Relaxed point defects in CdMgCu3In3Si4S16 (P-4)

Each is one defect in a periodic cell, named by the atoms that it adds and removes. Nearby atoms may have rearranged, and its site needn't be the most stable one. Unless it was free, the lattice is the bulk crystal's, which may come from another functional.

One interstitial S atom (Cd4Cu12In12Mg4S65Si16, charge -2), relaxed in r2SCAN:
113
Lattice="11.3301 0 0 0 11.3301 0 0 0 19.4958" pbc="T T T"
Cd 0.045 5.643 0.046
Cd 5.616 5.707 0.045
Mg 8.519 2.848 0.058
Mg 8.455 8.491 0.092
S 1.058 1.808 1.332
S 4.297 3.968 1.36
S 1.376 7.346 1.388
S 4.657 9.503 1.358
S 6.974 1.53 1.46
S 10.026 9.785 1.491
S 9.844 4.283 1.569
S 7.162 7.014 1.591
Si 5.621 2.783 2.507
Si 0.045 8.523 2.531
Si 11.202 2.968 2.554
Si 5.799 8.322 2.582
S 4.264 1.56 3.634
S 1.407 9.748 3.649
S 9.915 1.665 3.684
S 6.951 3.993 3.681
S 1.319 4.096 3.683
S 4.349 7.192 3.701
S 10.042 7.303 3.688
S 7.089 9.625 3.712
In 11.326 0.031 4.906
Cu 2.808 2.824 4.928
Cu 2.863 8.472 4.935
In 5.668 11.272 4.897
Cu 8.448 2.829 4.997
In 5.66 5.606 5.041
In 0.009 5.68 5.027
Cu 8.561 8.465 5.015
S 7.245 1.335 6.282
S 1.61 1.369 6.278
S 4.018 4.246 6.328
S 9.696 4.288 6.308
S 7.297 7.011 6.313
S 1.639 7.051 6.319
S 4.05 9.945 6.278
S 9.751 9.975 6.296
Si 2.831 5.655 7.398
Si 8.498 5.652 7.417
Si 2.833 11.325 7.355
Si 8.495 11.324 7.366
S 4.203 1.215 8.45
S 9.852 1.22 8.47
S 7.125 4.449 8.52
S 1.456 4.453 8.503
S 4.206 6.864 8.495
S 9.865 6.871 8.513
S 1.461 10.111 8.454
S 7.134 10.104 8.471
Cu 5.666 0.006 9.766
In 2.84 2.819 9.795
In 8.491 2.814 9.828
Cu 5.669 5.677 9.826
Cu 11.326 5.657 9.821
In 2.828 8.502 9.79
In 8.498 8.507 9.824
Cu 11.329 11.328 9.764
S 1.231 1.434 11.083
S 6.872 1.439 11.116
S 4.454 4.187 11.11
S 10.127 4.173 11.12
S 1.204 7.146 11.11
S 6.858 7.169 11.13
S 4.424 9.906 11.075
S 10.114 9.894 11.105
Si 0.02 2.79 12.208
Si 5.656 2.809 12.225
Si 11.325 8.526 12.217
Si 5.635 8.562 12.215
S 4.275 1.614 13.306
S 10.01 1.566 13.295
S 1.392 4.029 13.259
S 7.042 4.045 13.272
S 4.259 7.314 13.252
S 9.938 7.296 13.267
S 1.369 9.73 13.3
S 6.95 9.788 13.323
Cu 8.577 2.865 14.547
In 11.322 5.64 14.547
In 5.67 5.717 14.545
Cu 8.424 8.512 14.547
Cu 2.806 2.813 14.642
Cu 2.831 8.518 14.63
In 5.573 0.075 14.816
In 0.051 11.303 14.761
S 7.406 1.373 15.839
S 4.042 4.396 15.818
S 1.579 6.992 15.844
S 9.729 4.318 15.908
S 7.267 7.037 15.898
S 9.646 9.939 15.862
S 1.613 1.388 15.995
S 4.025 9.922 15.992
Si 2.823 5.691 16.984
Si 8.488 5.673 17.01
Si 8.514 11.324 17.006
Si 2.842 0.002 17.201
S 4.446 1.613 17.335
S 1.234 9.741 17.493
S 9.766 1.294 18.119
S 1.63 4.325 18.087
S 7.225 4.345 18.08
S 4.025 7.032 18.103
S 9.74 6.993 18.103
S 7.236 10.037 18.108
Mg 2.981 2.556 19.241
Cd 5.559 0.263 19.252
Mg 2.727 8.803 19.333
Cd 0.127 11.13 19.337
S 2.921 0.032 19.411

One interstitial S atom (Cd4Cu12In12Mg4S65Si16, charge -1, atomic moments summing to 0.7 μB), loosely relaxed in r2SCAN:
113
Lattice="11.3301 0 0 0 11.3301 0 0 0 19.4958" pbc="T T T"
Mg 8.505 2.851 0.053
Cd 0.03 5.654 0.056
Cd 5.633 5.685 0.055
Mg 8.48 8.483 0.068
S 1.1 1.751 1.383
S 4.299 4.006 1.414
S 1.369 7.316 1.424
S 4.591 9.562 1.394
S 6.983 1.548 1.482
S 10.01 9.771 1.501
S 9.874 4.238 1.554
S 7.131 7.07 1.565
Si 5.629 2.8 2.539
Si 0.034 8.513 2.55
Si 11.214 2.94 2.58
Si 5.787 8.363 2.593
S 4.272 1.566 3.644
S 9.916 1.646 3.692
S 6.971 4.013 3.685
S 1.321 4.086 3.687
S 4.345 7.218 3.693
S 10.023 7.295 3.691
S 1.396 9.746 3.651
S 7.083 9.658 3.705
In 11.327 0.023 4.937
Cu 2.814 2.822 4.935
Cu 2.857 8.486 4.939
In 5.669 11.287 4.933
Cu 8.456 2.834 4.999
In 5.66 5.624 5.033
In 0.005 5.679 5.031
Cu 8.544 8.471 5.01
S 1.61 1.376 6.287
S 7.253 1.35 6.294
S 4.02 4.259 6.316
S 9.7 4.287 6.312
S 7.29 7.021 6.313
S 1.64 7.052 6.311
S 4.051 9.945 6.288
S 9.74 9.968 6.301
Si 2.833 5.661 7.396
Si 8.498 5.657 7.409
Si 2.832 11.328 7.36
Si 8.496 11.327 7.372
S 4.204 1.212 8.458
S 9.858 1.221 8.472
S 7.123 4.449 8.506
S 1.454 4.455 8.492
S 4.213 6.867 8.489
S 9.871 6.874 8.499
S 1.461 10.116 8.463
S 7.132 10.108 8.474
Cu 5.668 0.006 9.77
Cu 11.327 0 9.769
In 2.839 2.824 9.779
In 8.493 2.823 9.809
Cu 0.004 5.668 9.809
Cu 5.663 5.663 9.814
In 2.832 8.499 9.776
In 8.499 8.501 9.802
S 1.223 1.448 11.081
S 6.875 1.446 11.111
S 4.443 4.192 11.111
S 10.123 4.194 11.108
S 1.218 7.141 11.107
S 6.87 7.142 11.112
S 4.437 9.889 11.078
S 10.116 9.885 11.101
Si 0.013 2.814 12.188
Si 5.658 2.818 12.207
Si 0.002 8.517 12.201
Si 5.647 8.526 12.188
S 4.284 1.608 13.298
S 9.982 1.599 13.276
S 1.387 4.027 13.27
S 7.04 4.051 13.262
S 4.27 7.313 13.267
S 9.95 7.288 13.261
S 1.375 9.73 13.288
S 7.002 9.741 13.28
In 5.673 5.701 14.548
Cu 2.827 2.807 14.633
Cu 8.538 2.858 14.557
In 11.322 5.646 14.552
Cu 2.828 8.524 14.623
Cu 8.459 8.494 14.556
In 0.029 0.008 14.66
In 5.625 11.329 14.673
S 7.339 1.36 15.83
S 4.051 4.363 15.839
S 1.598 6.996 15.849
S 9.672 9.966 15.841
S 9.724 4.31 15.897
S 7.271 7.033 15.894
S 1.61 1.384 15.972
S 4.035 9.951 15.97
Si 8.502 -0.001 16.98
Si 2.827 5.678 16.989
Si 8.493 5.669 17.002
Si 2.823 0.001 17.117
S 4.449 1.652 17.552
S 1.212 9.713 17.624
S 9.747 1.316 18.083
S 1.603 4.333 18.08
S 7.227 4.344 18.073
S 4.052 7.012 18.092
S 9.755 6.991 18.082
S 7.246 10.011 18.073
S 2.903 0.032 19.252
Mg 2.925 2.649 19.336
Cd 5.623 0.152 19.354
Mg 2.748 8.704 19.37
Cd 0.049 11.193 19.393

One interstitial Mg atom (Cd4Cu12In12Mg5S64Si16, charge +2), relaxed in r2SCAN:
113
Lattice="11.3301 0 0 0 11.3301 0 0 0 19.4958" pbc="T T T"
Mg 8.494 8.496 -0.001
S 1.33 7.203 1.442
S 10.016 9.778 1.442
S 1.337 1.552 1.45
S 7.001 1.556 1.461
S 4.342 4.095 1.46
S 10.007 4.101 1.451
S 7.002 7.229 1.475
S 4.342 9.753 1.475
Si 0.008 2.827 2.484
Si 5.672 2.826 2.51
Si 0.009 8.492 2.471
Si 5.672 8.491 2.536
S 4.31 1.601 3.624
S 9.97 1.618 3.616
S 1.374 4.038 3.616
S 7.031 4.055 3.622
S 9.951 7.309 3.602
S 1.398 9.673 3.603
S 4.313 7.266 3.655
S 7.031 9.716 3.656
In 0.064 5.749 4.798
In 11.281 11.234 4.794
In 5.669 0.002 4.935
Cu 8.476 2.801 4.891
Cu 2.865 2.858 4.891
In 5.676 5.652 4.936
Cu 2.84 8.467 4.946
Cu 8.509 8.516 4.944
S 1.602 1.336 6.167
S 9.744 4.314 6.167
S 7.294 1.395 6.266
S 4.051 4.258 6.266
S 1.605 7.02 6.282
S 7.329 7.004 6.252
S 4.018 9.98 6.253
S 9.742 9.963 6.281
Si 8.49 0.001 7.317
Si 2.855 5.651 7.319
Mg 0.008 2.825 7.361
Si 8.511 5.668 7.393
Si 2.833 11.312 7.396
S 4.195 1.237 8.434
S 7.149 4.412 8.431
S 9.896 6.876 8.445
S 1.445 10.106 8.446
S 9.842 1.233 8.547
S 1.499 4.42 8.55
S 4.186 6.835 8.463
S 7.159 10.144 8.46
Cu 5.7 5.645 9.745
Cu 5.644 11.325 9.745
Cu 11.303 5.691 9.799
In 2.835 8.484 9.793
In 8.506 8.497 9.794
Cu 0.037 11.29 9.801
In 2.927 2.769 9.939
In 8.415 2.882 9.938
S 1.207 1.443 11.098
S 6.845 1.42 11.11
S 4.499 4.226 11.116
S 10.14 4.203 11.098
S 1.223 7.114 11.09
S 6.889 7.112 11.058
S 4.452 9.866 11.061
S 10.12 9.866 11.091
Si 0.008 2.823 12.223
Si 5.674 2.822 12.232
Si 0.006 8.489 12.192
Si 5.672 8.489 12.161
S 4.294 7.271 13.229
S 9.952 7.272 13.249
S 7.051 9.706 13.23
S 4.278 1.61 13.269
S 9.95 1.604 13.262
S 1.394 4.043 13.262
S 7.068 4.036 13.27
S 1.389 9.705 13.252
Cu 2.834 2.826 14.599
Cu 8.512 2.82 14.6
In 0.007 5.669 14.574
In 5.673 5.672 14.564
Cu 2.848 8.483 14.564
Cu 8.497 8.493 14.566
In 0.006 11.31 14.577
In 5.672 11.306 14.565
S 1.605 1.35 15.884
S 7.264 1.353 15.874
S 4.079 4.296 15.873
S 9.737 4.301 15.883
S 1.619 7.025 15.873
S 7.272 7.033 15.871
S 4.068 9.948 15.87
S 9.722 9.954 15.874
Si 2.846 5.658 16.96
Si 8.497 5.665 16.961
Si 2.844 11.315 16.962
Si 8.496 11.322 16.961
S 4.104 1.317 18.037
S 9.755 1.333 18.029
S 1.588 4.317 18.028
S 7.24 4.334 18.04
S 4.106 6.989 18.038
S 9.754 7 18.036
S 1.588 9.979 18.038
S 7.238 9.992 18.04
Cd 0.012 0.002 19.439
Cd 0.002 5.65 19.438
Mg 2.851 2.824 19.484
Mg 8.494 2.827 19.486
Cd 5.675 5.666 19.486
Mg 2.851 8.484 19.494
Cd 5.667 11.317 19.487

One interstitial Mg atom (Cd4Cu12In12Mg5S64Si16, charge +1, atomic moments summing to 0.7 μB), relaxed in r2SCAN:
113
Lattice="11.3301 0 0 0 11.3301 0 0 0 19.4958" pbc="T T T"
S 1.338 1.554 1.436
S 7 1.561 1.45
S 4.345 4.091 1.447
S 10.009 4.097 1.433
S 1.329 7.208 1.43
S 10.016 9.776 1.429
S 7.003 7.233 1.467
S 4.342 9.748 1.467
Si 0.008 2.827 2.479
Si 5.671 2.826 2.513
Si 0.007 8.492 2.471
Si 5.673 8.491 2.539
S 4.311 1.596 3.614
S 9.966 1.614 3.592
S 1.377 4.043 3.592
S 7.029 4.06 3.612
S 4.315 7.256 3.641
S 9.95 7.301 3.585
S 1.394 9.679 3.588
S 7.028 9.724 3.646
In 0.063 5.745 4.829
In 11.28 11.239 4.821
Cu 8.478 2.798 4.88
Cu 2.863 2.86 4.88
Cu 2.84 8.466 4.929
Cu 8.509 8.514 4.929
In 5.665 0.002 4.968
In 5.676 5.651 4.963
S 1.62 1.346 6.165
S 9.723 4.3 6.167
S 7.339 7.018 6.245
S 4.006 9.956 6.247
S 7.314 1.399 6.262
S 4.031 4.257 6.264
S 1.619 7.047 6.283
S 9.728 9.94 6.28
Si 8.501 -0.001 7.32
Si 2.841 5.654 7.323
Mg 0.009 2.826 7.359
Si 8.501 5.666 7.393
Si 2.846 11.312 7.391
S 4.217 1.231 8.412
S 7.128 4.418 8.417
S 9.899 6.862 8.44
S 1.446 10.121 8.445
S 9.857 1.223 8.544
S 1.485 4.43 8.546
S 4.187 6.825 8.465
S 7.156 10.155 8.46
Cu 5.705 5.647 9.745
Cu 5.637 11.326 9.743
Cu 11.305 5.691 9.802
In 2.834 8.484 9.785
In 8.51 8.495 9.787
Cu 0.035 11.291 9.802
In 2.935 2.763 9.96
In 8.413 2.887 9.953
S 1.187 1.415 11.133
S 6.824 1.403 11.133
S 10.154 4.228 11.13
S 4.521 4.255 11.144
S 1.221 7.111 11.098
S 6.885 7.108 11.064
S 4.456 9.869 11.065
S 10.121 9.873 11.101
Si 0.006 2.821 12.225
Si 5.674 2.827 12.235
Si 0.006 8.491 12.188
Si 5.67 8.487 12.159
S 4.289 7.28 13.238
S 7.051 9.698 13.237
S 4.27 1.622 13.28
S 9.942 1.614 13.278
S 1.4 4.031 13.277
S 7.078 4.025 13.287
S 9.952 7.281 13.258
S 1.392 9.697 13.26
In 5.673 5.667 14.544
In 5.671 11.313 14.546
Cu 2.834 2.826 14.613
Cu 8.514 2.819 14.619
In 0.008 5.665 14.558
Cu 2.847 8.484 14.575
Cu 8.497 8.494 14.573
In 0.007 11.314 14.558
S 1.602 1.346 15.89
S 7.258 1.351 15.882
S 4.086 4.297 15.879
S 9.745 4.302 15.892
S 1.617 7.021 15.875
S 7.269 7.028 15.87
S 4.075 9.95 15.872
S 9.727 9.957 15.876
Si 2.849 5.658 16.957
Si 8.499 5.667 16.958
Si 2.846 11.312 16.958
Si 8.495 11.32 16.959
S 4.103 1.315 18.037
S 9.753 1.331 18.026
S 1.59 4.319 18.026
S 7.241 4.335 18.036
S 4.104 6.991 18.039
S 9.753 7.006 18.033
S 1.589 9.975 18.033
S 7.238 9.99 18.041
Cd 0.014 0 19.436
Cd 0.001 5.654 19.435
Mg 2.851 2.824 19.481
Mg 8.494 2.827 19.481
Cd 5.677 5.668 19.486
Mg 2.851 8.485 19.493
Mg 8.494 8.496 19.494
Cd 5.667 11.315 19.488

One interstitial Cd atom (Cd5Cu12In12Mg4S64Si16, charge +2), relaxed in r2SCAN:
113
Lattice="11.3301 0 0 0 11.3301 0 0 0 19.4958" pbc="T T T"
S 1.32 1.546 1.43
S 6.984 1.532 1.431
S 4.323 4.087 1.433
S 9.985 4.078 1.436
S 6.979 7.183 1.423
S 4.337 9.767 1.415
S 1.324 7.216 1.459
S 9.992 9.741 1.456
Si 5.656 8.477 2.445
Si 5.651 2.806 2.462
Si 11.318 2.81 2.483
Si 11.322 8.48 2.517
S 4.28 1.598 3.594
S 9.964 1.579 3.597
S 1.344 4.038 3.597
S 7.017 4.01 3.602
S 4.265 7.303 3.58
S 9.959 7.256 3.635
S 1.353 9.703 3.636
S 7.044 9.656 3.578
In 5.72 5.743 4.764
In 5.587 11.208 4.768
Cu 2.783 2.778 4.867
Cu 8.541 2.849 4.861
In 11.319 5.636 4.914
Cu 2.818 8.494 4.933
Cu 8.484 8.457 4.93
In 11.321 11.315 4.92
S 7.296 1.277 6.096
S 4.012 4.345 6.093
S 1.617 7.006 6.241
S 9.688 9.945 6.241
S 1.609 1.38 6.256
S 9.701 4.245 6.255
S 7.251 7.008 6.265
S 4.056 9.945 6.27
Cd 5.654 2.813 7.33
Si 8.512 5.649 7.305
Si 2.793 11.303 7.307
Si 2.809 5.671 7.374
Si 8.496 11.278 7.374
S 9.843 1.217 8.42
S 1.463 4.399 8.415
S 9.845 6.837 8.442
S 4.212 6.861 8.424
S 1.463 10.113 8.448
S 7.095 10.087 8.425
S 4.131 1.168 8.583
S 7.18 4.453 8.583
Cu 0.015 5.638 9.731
Cu 11.293 11.308 9.738
Cu 5.614 5.698 9.801
In 2.829 8.48 9.78
In 8.483 8.471 9.777
Cu 5.699 11.258 9.803
In 8.578 2.747 9.929
In 2.734 2.876 9.929
S 1.208 7.098 11.044
S 10.1 9.85 11.049
S 1.16 1.412 11.099
S 6.854 1.426 11.09
S 4.457 4.199 11.09
S 10.146 4.216 11.101
S 6.878 7.104 11.086
S 4.436 9.846 11.087
Si 11.322 8.474 12.148
Si 5.658 2.815 12.209
Si 11.318 2.813 12.219
Si 5.657 8.475 12.187
S 4.271 1.594 13.247
S 4.274 7.255 13.242
S 9.942 7.257 13.215
S 1.372 9.692 13.214
S 7.041 9.694 13.241
S 9.925 1.597 13.257
S 1.385 4.027 13.254
S 7.046 4.033 13.251
In 11.323 11.293 14.546
Cu 2.829 2.811 14.582
Cu 8.483 2.814 14.586
In 5.66 5.655 14.568
In 11.32 5.659 14.55
Cu 2.814 8.476 14.553
Cu 8.497 8.468 14.554
In 5.658 11.301 14.561
S 1.584 1.341 15.855
S 7.257 1.337 15.87
S 4.054 4.287 15.87
S 9.732 4.28 15.861
S 1.591 7.016 15.859
S 7.27 7.014 15.864
S 4.043 9.94 15.854
S 9.722 9.933 15.854
Si 8.501 5.645 16.946
Si 2.816 11.308 16.941
Si 8.498 11.301 16.945
Si 2.818 5.652 16.951
S 4.077 1.321 18.004
S 9.757 1.304 18.019
S 1.556 4.32 18.023
S 7.239 4.302 18.008
S 4.079 6.989 18.02
S 9.758 6.975 18.026
S 1.56 9.976 18.021
S 7.243 9.963 18.019
Cd 5.652 5.632 19.42
Cd 5.664 11.319 19.411
Mg 2.816 2.814 19.461
Mg 8.496 2.805 19.463
Cd 11.327 5.652 19.475
Mg 2.815 8.482 19.476
Mg 8.501 8.468 19.48
Cd 11.318 11.299 19.463

One interstitial Cd atom (Cd5Cu12In12Mg4S64Si16, charge +1, atomic moments summing to 0.6 μB), relaxed in r2SCAN:
113
Lattice="11.3301 0 0 0 11.3301 0 0 0 19.4958" pbc="T T T"
S 1.321 1.548 1.42
S 6.985 1.536 1.415
S 4.326 4.085 1.414
S 9.99 4.072 1.421
S 1.321 7.22 1.449
S 6.978 7.191 1.408
S 9.992 9.735 1.448
S 4.335 9.765 1.403
Si 5.653 8.478 2.444
Si 5.655 2.81 2.457
Si 11.319 2.808 2.482
Si 11.321 8.477 2.521
S 4.276 1.593 3.556
S 9.966 1.576 3.585
S 1.34 4.044 3.585
S 7.028 4.025 3.562
S 9.958 7.243 3.618
S 4.267 7.293 3.56
S 1.348 9.712 3.623
S 7.037 9.665 3.561
Cu 2.777 2.765 4.84
Cu 8.537 2.86 4.84
In 5.712 5.728 4.797
In 5.593 11.227 4.796
In 11.322 5.64 4.936
Cu 2.821 8.495 4.913
Cu 8.482 8.456 4.906
In 11.314 11.313 4.943
S 7.34 1.276 6.082
S 3.967 4.34 6.081
S 1.631 1.37 6.247
S 9.679 4.256 6.247
S 1.613 7.037 6.237
S 9.692 9.905 6.235
S 7.265 7.032 6.261
S 4.043 9.926 6.263
Cd 5.656 2.811 7.324
Si 8.506 5.665 7.315
Si 2.799 11.292 7.317
Si 2.788 5.674 7.362
Si 8.522 11.271 7.36
S 9.865 1.206 8.405
S 1.446 4.407 8.408
S 4.203 6.846 8.423
S 9.862 6.838 8.447
S 1.449 10.109 8.445
S 7.108 10.103 8.427
S 4.13 1.149 8.595
S 7.178 4.474 8.591
Cu 0.022 5.636 9.74
Cu 11.292 11.309 9.74
Cu 5.612 5.701 9.807
In 2.828 8.48 9.772
In 8.487 8.47 9.769
Cu 5.7 11.255 9.807
In 8.576 2.743 9.941
In 2.736 2.878 9.938
S 1.146 1.398 11.124
S 6.84 1.399 11.132
S 4.468 4.219 11.127
S 10.164 4.233 11.131
S 1.212 7.095 11.057
S 6.878 7.108 11.096
S 4.436 9.847 11.097
S 10.1 9.854 11.058
Si 11.322 8.474 12.145
Si 5.656 2.81 12.215
Si 11.32 2.815 12.227
Si 5.656 8.476 12.189
S 9.943 7.265 13.226
S 1.37 9.685 13.223
S 4.26 1.604 13.269
S 9.919 1.608 13.274
S 1.394 4.015 13.276
S 7.05 4.02 13.266
S 4.275 7.261 13.255
S 7.04 9.689 13.255
In 11.323 5.654 14.535
In 5.655 11.306 14.549
In 11.322 11.299 14.533
Cu 2.829 2.81 14.607
Cu 8.483 2.815 14.604
In 5.661 5.647 14.555
Cu 2.813 8.478 14.559
Cu 8.498 8.47 14.561
S 1.577 1.338 15.866
S 7.252 1.335 15.877
S 4.064 4.287 15.882
S 9.737 4.285 15.867
S 1.587 7.016 15.859
S 7.269 7.01 15.863
S 4.046 9.941 15.857
S 9.727 9.936 15.856
Si 8.501 5.647 16.945
Si 2.818 5.653 16.943
Si 2.815 11.306 16.94
Si 8.498 11.3 16.941
S 4.074 1.319 18.002
S 9.754 1.301 18.019
S 1.559 4.322 18.019
S 7.239 4.305 18.006
S 4.074 6.991 18.016
S 9.757 6.978 18.024
S 1.56 9.974 18.02
S 7.242 9.963 18.015
Cd 5.652 5.638 19.419
Cd 5.663 11.318 19.413
Mg 2.817 2.814 19.458
Mg 8.494 2.806 19.459
Cd 11.328 5.653 19.472
Mg 2.814 8.481 19.476
Mg 8.5 8.471 19.477
Cd 11.318 11.298 19.466

One interstitial Si atom (Cd4Cu12In12Mg4S64Si17, charge +4), relaxed in r2SCAN:
113
Lattice="11.3301 0 0 0 11.3301 0 0 0 19.4958" pbc="T T T"
Mg 8.485 2.778 0.014
Cd 5.668 5.631 0.015
Mg 8.514 8.485 0.001
Cd 0.034 5.655 0.06
S 6.989 7.222 1.449
S 4.327 9.757 1.435
S 1.321 1.528 1.457
S 6.944 1.533 1.459
S 4.295 4.084 1.45
S 9.997 4.069 1.458
S 1.371 7.245 1.492
S 10.018 9.759 1.469
Si 0.003 2.807 2.509
Si 5.612 2.809 2.51
Si 0.018 8.499 2.535
Si 5.652 8.492 2.499
S 4.231 1.579 3.622
S 9.912 1.636 3.624
S 1.365 4.006 3.642
S 7.017 4.011 3.59
S 4.285 7.279 3.622
S 9.976 7.268 3.618
S 7.037 9.708 3.591
S 1.366 9.736 3.697
In 5.692 0.014 4.833
In 5.695 5.664 4.837
In 11.113 11.246 4.835
Cu 8.452 2.826 4.936
In 11.314 5.633 4.885
Cu 2.819 8.452 4.939
Cu 8.477 8.465 4.885
Cu 2.806 2.803 4.966
S 4.133 4.218 6.21
S 9.736 4.246 6.241
S 7.279 7.014 6.211
S 4.039 10.008 6.214
S 7.21 1.375 6.266
S 1.633 6.955 6.273
S 9.637 9.906 6.274
S 1.542 1.51 6.527
Si 2.945 5.609 7.223
Si 8.504 5.639 7.264
Si 2.838 11.282 7.337
Si 8.405 11.301 7.312
S 9.885 6.89 8.331
S 1.406 10.017 8.298
S 9.797 1.14 8.427
S 7.113 4.434 8.352
S 4.288 6.814 8.37
S 7.046 10.043 8.4
S 3.905 1.311 8.631
S 1.635 4.436 8.589
Si 2.019 2.344 8.665
In 2.953 8.537 9.503
In 8.442 2.819 9.642
Cu 11.219 5.612 9.642
Cu 11.308 11.193 9.629
Cu 5.714 5.614 9.722
In 8.476 8.44 9.67
Cu 5.904 11.134 9.983
S 1.208 1.61 10.571
S 4.462 4.014 10.79
S 1.257 7.103 10.865
S 10.025 4.261 10.993
S 6.897 7.051 11.039
S 10.16 9.766 10.994
S 6.886 1.491 11.059
S 4.405 9.82 11.073
Si 11.302 2.87 11.901
In 2.952 5.525 12.012
Si 5.687 8.439 12.078
Si 5.646 2.824 12.17
Si 0.019 8.464 12.172
S 10.094 1.618 13.094
S 4.268 1.568 13.183
S 7.057 4.028 13.211
S 9.978 7.215 13.186
S 6.987 9.609 13.25
S 1.43 9.687 13.156
S 1.344 3.983 13.253
S 4.334 7.211 13.353
Cu 8.566 2.772 14.463
Cu 8.535 8.457 14.534
In 0.038 11.292 14.527
Cu 2.865 2.728 14.554
Cu 2.813 8.524 14.568
In 5.665 11.322 14.552
In 5.803 5.512 14.749
In 11.253 5.704 14.702
S 1.593 1.339 15.849
S 7.338 1.33 15.771
S 4.01 4.252 15.839
S 1.64 7.01 15.842
S 4.071 9.945 15.845
S 9.754 9.941 15.804
S 9.719 4.225 15.869
S 7.34 7.014 15.889
Si 8.526 11.302 16.931
Si 2.834 5.636 16.991
Si 8.532 5.62 17.012
Si 2.834 11.304 16.954
S 4.1 1.309 17.998
S 9.764 1.311 18.009
S 1.553 4.317 18.03
S 7.234 4.296 18.028
S 4.119 6.966 18.007
S 9.801 6.957 18.047
S 1.569 9.969 18.001
S 7.262 9.968 17.987
Cd 5.674 11.289 19.446
Mg 2.822 2.79 19.482
Mg 2.846 8.482 19.471
Cd 0.003 11.307 19.464

One interstitial Si atom (Cd4Cu12In12Mg4S64Si17, charge +3, atomic moments summing to 0.7 μB), relaxed in r2SCAN:
113
Lattice="11.3301 0 0 0 11.3301 0 0 0 19.4958" pbc="T T T"
Cd 0.011 5.64 0.031
Cd 5.662 5.643 0.02
Mg 8.506 8.485 0.015
S 1.318 1.53 1.439
S 6.993 1.539 1.414
S 4.321 4.065 1.436
S 9.984 4.061 1.427
S 1.355 7.202 1.462
S 6.997 7.208 1.453
S 4.332 9.732 1.45
S 10.024 9.728 1.469
Si 5.664 2.799 2.486
Si 11.313 2.797 2.496
Si 0.016 8.451 2.535
Si 5.659 8.467 2.52
S 4.291 1.551 3.556
S 9.917 1.59 3.584
S 1.357 4.029 3.578
S 7.031 4.016 3.589
S 4.294 7.24 3.626
S 9.967 7.233 3.623
S 7.043 9.692 3.596
S 1.366 9.658 3.677
Cu 2.845 2.805 4.828
In 11.232 11.271 4.845
Cu 8.474 2.803 4.912
In 5.672 5.618 4.885
In 11.321 5.61 4.901
Cu 8.486 8.459 4.897
In 5.691 11.319 4.86
Cu 2.831 8.418 4.959
S 1.607 1.342 6.117
S 4.104 4.153 6.22
S 9.729 4.232 6.244
S 7.278 6.999 6.218
S 4.088 9.935 6.244
S 9.655 9.936 6.248
S 7.221 1.382 6.26
S 1.646 6.891 6.299
Si 2.796 11.277 7.209
Si 2.908 5.509 7.293
Si 8.507 5.631 7.275
Si 8.437 11.319 7.305
S 1.371 10.042 8.252
S 9.825 1.197 8.414
S 7.125 4.429 8.38
S 4.27 6.773 8.377
S 9.881 6.87 8.36
S 7.059 10.119 8.427
S 3.804 1.272 8.58
S 1.668 4.364 8.711
Si 1.784 2.132 8.881
In 2.93 8.545 9.431
Cu 0.188 0.144 9.604
Cu 11.236 5.554 9.621
In 8.499 8.496 9.649
In 8.453 2.815 9.682
Cu 5.729 5.628 9.735
Cu 5.671 11.3 9.816
S 4.476 4.032 10.811
S 1.242 7.126 10.847
S 10.25 9.823 10.91
S 6.835 1.487 11.039
S 1.389 1.568 11.031
S 10.083 4.2 11.03
S 6.909 7.097 11.023
S 4.374 9.828 11.017
In 2.908 5.526 11.966
Si 5.666 8.473 12.035
Si 11.316 2.832 12.051
Si 0.029 8.509 12.14
Si 5.655 2.844 12.181
S 9.97 7.26 13.145
S 4.276 1.61 13.222
S 10.036 1.635 13.221
S 7.072 4.042 13.224
S 6.964 9.641 13.222
S 1.425 9.702 13.182
S 1.33 4.055 13.342
S 4.318 7.225 13.309
Cu 8.52 2.801 14.539
Cu 8.519 8.476 14.491
In 5.658 0.005 14.553
Cu 2.859 2.771 14.583
Cu 2.823 8.52 14.562
In 0.027 11.292 14.559
In 5.785 5.551 14.706
In 11.231 5.779 14.703
S 7.301 1.335 15.823
S 4.074 9.947 15.846
S 9.725 9.933 15.805
S 1.605 1.339 15.859
S 4.032 4.282 15.856
S 9.712 4.277 15.872
S 1.637 7.044 15.866
S 7.323 7.044 15.863
Si 8.511 11.296 16.942
Si 2.835 5.655 16.994
Si 8.509 5.656 17.001
Si 2.84 11.302 16.963
S 4.105 1.302 18.011
S 9.777 1.297 17.993
S 1.56 4.318 18.015
S 7.22 4.323 18.01
S 4.115 6.983 18.019
S 9.785 6.98 18.04
S 1.572 9.969 18.009
S 7.253 9.965 18.005
Mg 2.824 2.794 19.483
Mg 8.496 2.792 19.458
Mg 2.833 8.477 19.493
Cd 5.668 11.283 19.478
Cd 11.326 11.292 19.482
